Relaxed structures from a DFT study of Co on Ir's site in Ir (Fm-3m)

They can include metastable forms and reference structures, such as a clean host or a free molecule. Learned potentials proposed many of the starting structures, and made any amorphous part.

A periodic cell (CoIr107, net moment 1.2 μB), relaxed in PBEsol:
108
Lattice="0 0 11.4899 11.4899 0 0 0 11.4899 0" pbc="T T T"
Ir 3.837 0 0
Co 7.66 0 0
Ir 11.482 0 0
Ir 1.915 1.915 0
Ir 5.761 1.899 0
Ir 9.558 1.899 0
Ir 3.836 3.824 0
Ir 7.66 3.822 0
Ir 11.484 3.824 0
Ir 1.915 5.745 0
Ir 5.745 5.745 0
Ir 9.574 5.745 0
Ir 3.836 7.666 0
Ir 7.66 7.667 0
Ir 11.484 7.666 0
Ir 1.915 9.575 0
Ir 5.761 9.591 0
Ir 9.558 9.591 0
Ir 1.915 0 1.915
Ir 5.761 0 1.899
Ir 9.558 0 1.899
Ir 3.833 1.914 1.914
Ir 7.66 1.899 1.899
Ir 11.487 1.914 1.914
Ir 1.915 3.831 1.915
Ir 5.746 3.827 1.914
Ir 9.574 3.827 1.914
Ir 0.001 5.745 1.915
Ir 3.829 5.745 1.915
Ir 7.66 5.745 1.915
Ir 1.915 7.659 1.915
Ir 5.746 7.663 1.914
Ir 9.574 7.663 1.914
Ir 3.833 9.576 1.914
Ir 7.66 9.591 1.899
Ir 11.487 9.576 1.914
Ir 3.836 0 3.824
Ir 7.66 0 3.822
Ir 11.484 0 3.824
Ir 1.915 1.915 3.831
Ir 5.746 1.914 3.827
Ir 9.574 1.914 3.827
Ir -0.001 3.829 3.829
Ir 3.831 3.829 3.829
Ir 7.66 3.824 3.824
Ir 1.915 5.745 3.83
Ir 5.745 5.745 3.831
Ir 9.575 5.745 3.831
Ir -0.001 7.661 3.829
Ir 3.831 7.661 3.829
Ir 7.66 7.666 3.824
Ir 1.915 9.575 3.831
Ir 5.746 9.576 3.827
Ir 9.574 9.576 3.827
Ir 1.915 0 5.745
Ir 5.745 0 5.745
Ir 9.574 0 5.745
Ir 0.001 1.915 5.745
Ir 3.829 1.915 5.745
Ir 7.66 1.915 5.745
Ir 1.915 3.83 5.745
Ir 5.745 3.831 5.745
Ir 9.575 3.831 5.745
Ir 0 5.745 5.745
Ir 3.83 5.745 5.745
Ir 7.66 5.745 5.745
Ir 1.915 7.66 5.745
Ir 5.745 7.659 5.745
Ir 9.575 7.659 5.745
Ir 0.001 9.575 5.745
Ir 3.829 9.575 5.745
Ir 7.66 9.575 5.745
Ir 3.836 0 7.666
Ir 7.66 0 7.667
Ir 11.484 0 7.666
Ir 1.915 1.915 7.659
Ir 5.746 1.914 7.663
Ir 9.574 1.914 7.663
Ir -0.001 3.829 7.661
Ir 3.831 3.829 7.661
Ir 7.66 3.824 7.666
Ir 1.915 5.745 7.66
Ir 5.745 5.745 7.659
Ir 9.575 5.745 7.659
Ir -0.001 7.661 7.661
Ir 3.831 7.661 7.661
Ir 7.66 7.666 7.666
Ir 1.915 9.575 7.659
Ir 5.746 9.576 7.663
Ir 9.574 9.576 7.663
Ir 1.915 0 9.575
Ir 5.761 0 9.591
Ir 9.558 0 9.591
Ir 3.833 1.914 9.576
Ir 7.66 1.899 9.591
Ir 11.487 1.914 9.576
Ir 1.915 3.831 9.575
Ir 5.746 3.827 9.576
Ir 9.574 3.827 9.576
Ir 0.001 5.745 9.575
Ir 3.829 5.745 9.575
Ir 7.66 5.745 9.575
Ir 1.915 7.659 9.575
Ir 5.746 7.663 9.576
Ir 9.574 7.663 9.576
Ir 3.833 9.576 9.576
Ir 7.66 9.591 9.591
Ir 11.487 9.576 9.576

A periodic cell (CoIr107, net moment 2.8 μB), relaxed in r2SCAN:
108
Lattice="0 0 11.534 11.534 0 0 0 11.534 0" pbc="T T T"
Ir 3.857 0 0
Co 7.689 0 0
Ir 11.522 0 0
Ir 1.922 1.922 0
Ir 5.78 1.91 0
Ir 9.599 1.91 0
Ir 0.001 3.846 0
Ir 3.844 3.846 0
Ir 7.689 3.832 0
Ir 1.922 5.767 0
Ir 5.768 5.767 0
Ir 9.611 5.767 0
Ir 0.001 7.688 0
Ir 3.844 7.688 0
Ir 7.689 7.702 0
Ir 1.922 9.612 0
Ir 5.78 9.624 0
Ir 9.599 9.624 0
Ir 1.922 0 1.922
Ir 5.78 0 1.91
Ir 9.599 0 1.91
Ir 3.848 1.922 1.922
Ir 7.689 1.91 1.91
Ir 11.531 1.922 1.922
Ir 1.922 3.845 1.924
Ir 5.768 3.841 1.922
Ir 9.611 3.841 1.922
Ir 0 5.767 1.924
Ir 3.845 5.767 1.924
Ir 7.689 5.767 1.922
Ir 1.922 7.689 1.924
Ir 5.768 7.693 1.922
Ir 9.611 7.693 1.922
Ir 3.848 9.612 1.922
Ir 7.689 9.624 1.91
Ir 11.531 9.612 1.922
Ir 0.001 0 3.846
Ir 3.844 0 3.846
Ir 7.689 0 3.832
Ir 1.922 1.924 3.845
Ir 5.768 1.922 3.841
Ir 9.611 1.922 3.841
Ir 3.846 3.843 3.843
Ir 7.689 3.846 3.846
Ir 11.533 3.843 3.843
Ir 1.922 5.767 3.845
Ir 5.766 5.767 3.845
Ir 9.613 5.767 3.845
Ir 3.846 7.691 3.843
Ir 7.689 7.688 3.846
Ir 11.533 7.691 3.843
Ir 1.922 9.61 3.845
Ir 5.768 9.612 3.841
Ir 9.611 9.612 3.841
Ir 1.922 0 5.767
Ir 5.768 0 5.767
Ir 9.611 0 5.767
Ir 0 1.924 5.767
Ir 3.845 1.924 5.767
Ir 7.689 1.922 5.767
Ir 1.922 3.845 5.767
Ir 5.766 3.845 5.767
Ir 9.613 3.845 5.767
Ir 0.001 5.767 5.767
Ir 3.844 5.767 5.767
Ir 7.689 5.767 5.767
Ir 1.922 7.689 5.767
Ir 5.766 7.689 5.767
Ir 9.613 7.689 5.767
Ir 0 9.61 5.767
Ir 3.845 9.61 5.767
Ir 7.689 9.612 5.767
Ir 0.001 0 7.688
Ir 3.844 0 7.688
Ir 7.689 0 7.702
Ir 1.922 1.924 7.689
Ir 5.768 1.922 7.693
Ir 9.611 1.922 7.693
Ir 3.846 3.843 7.691
Ir 7.689 3.846 7.688
Ir 11.533 3.843 7.691
Ir 1.922 5.767 7.689
Ir 5.766 5.767 7.689
Ir 9.613 5.767 7.689
Ir 3.846 7.691 7.691
Ir 7.689 7.688 7.688
Ir 11.533 7.691 7.691
Ir 1.922 9.61 7.689
Ir 5.768 9.612 7.693
Ir 9.611 9.612 7.693
Ir 1.922 0 9.612
Ir 5.78 0 9.624
Ir 9.599 0 9.624
Ir 3.848 1.922 9.612
Ir 7.689 1.91 9.624
Ir 11.531 1.922 9.612
Ir 1.922 3.845 9.61
Ir 5.768 3.841 9.612
Ir 9.611 3.841 9.612
Ir 0 5.767 9.61
Ir 3.845 5.767 9.61
Ir 7.689 5.767 9.612
Ir 1.922 7.689 9.61
Ir 5.768 7.693 9.612
Ir 9.611 7.693 9.612
Ir 3.848 9.612 9.612
Ir 7.689 9.624 9.624
Ir 11.531 9.612 9.612

A periodic cell (CoIr107, net moment 2 μB), relaxed in RPBE:
108
Lattice="0 0 11.6576 11.6576 0 0 0 11.6576 0" pbc="T T T"
Ir 3.895 0 0
Co 7.772 0 0
Ir 11.648 0 0
Ir 1.943 1.942 0
Ir 5.843 1.929 0
Ir 9.701 1.929 0
Ir 3.889 3.883 0
Ir 7.772 3.876 0
Ir 11.655 3.883 0
Ir 1.943 5.829 0
Ir 5.829 5.829 0
Ir 9.714 5.829 0
Ir 3.889 7.775 0
Ir 7.772 7.781 0
Ir 11.655 7.775 0
Ir 1.943 9.715 0
Ir 5.843 9.729 0
Ir 9.701 9.729 0
Ir 1.943 0 1.942
Ir 5.843 0 1.929
Ir 9.701 0 1.929
Ir 3.889 1.942 1.942
Ir 7.772 1.929 1.929
Ir 11.655 1.942 1.942
Ir 1.943 3.886 1.944
Ir 5.829 3.883 1.942
Ir 9.714 3.883 1.942
Ir 0.001 5.829 1.944
Ir 3.885 5.829 1.944
Ir 7.772 5.829 1.942
Ir 1.943 7.771 1.944
Ir 5.829 7.775 1.942
Ir 9.714 7.775 1.942
Ir 3.889 9.715 1.942
Ir 7.772 9.729 1.929
Ir 11.655 9.715 1.942
Ir 3.889 0 3.883
Ir 7.772 0 3.876
Ir 11.655 0 3.883
Ir 1.943 1.944 3.886
Ir 5.829 1.942 3.883
Ir 9.714 1.942 3.883
Ir -0.001 3.885 3.885
Ir 3.887 3.885 3.885
Ir 7.772 3.883 3.883
Ir 1.943 5.829 3.886
Ir 5.828 5.829 3.886
Ir 9.715 5.829 3.886
Ir -0.001 7.773 3.885
Ir 3.887 7.773 3.885
Ir 7.772 7.775 3.883
Ir 1.943 9.714 3.886
Ir 5.829 9.715 3.883
Ir 9.714 9.715 3.883
Ir 1.943 0 5.829
Ir 5.829 0 5.829
Ir 9.714 0 5.829
Ir 0.001 1.944 5.829
Ir 3.885 1.944 5.829
Ir 7.772 1.942 5.829
Ir 1.943 3.886 5.829
Ir 5.828 3.886 5.829
Ir 9.715 3.886 5.829
Ir 0 5.829 5.829
Ir 3.886 5.829 5.829
Ir 7.772 5.829 5.829
Ir 1.943 7.771 5.829
Ir 5.828 7.771 5.829
Ir 9.715 7.771 5.829
Ir 0.001 9.714 5.829
Ir 3.885 9.714 5.829
Ir 7.772 9.715 5.829
Ir 3.889 0 7.775
Ir 7.772 0 7.781
Ir 11.655 0 7.775
Ir 1.943 1.944 7.771
Ir 5.829 1.942 7.775
Ir 9.714 1.942 7.775
Ir -0.001 3.885 7.773
Ir 3.887 3.885 7.773
Ir 7.772 3.883 7.775
Ir 1.943 5.829 7.771
Ir 5.828 5.829 7.771
Ir 9.715 5.829 7.771
Ir -0.001 7.773 7.773
Ir 3.887 7.773 7.773
Ir 7.772 7.775 7.775
Ir 1.943 9.714 7.771
Ir 5.829 9.715 7.775
Ir 9.714 9.715 7.775
Ir 1.943 0 9.715
Ir 5.843 0 9.729
Ir 9.701 0 9.729
Ir 3.889 1.942 9.715
Ir 7.772 1.929 9.729
Ir 11.655 1.942 9.715
Ir 1.943 3.886 9.714
Ir 5.829 3.883 9.715
Ir 9.714 3.883 9.715
Ir 0.001 5.829 9.714
Ir 3.885 5.829 9.714
Ir 7.772 5.829 9.715
Ir 1.943 7.771 9.714
Ir 5.829 7.775 9.715
Ir 9.714 7.775 9.715
Ir 3.889 9.715 9.715
Ir 7.772 9.729 9.729
Ir 11.655 9.715 9.715
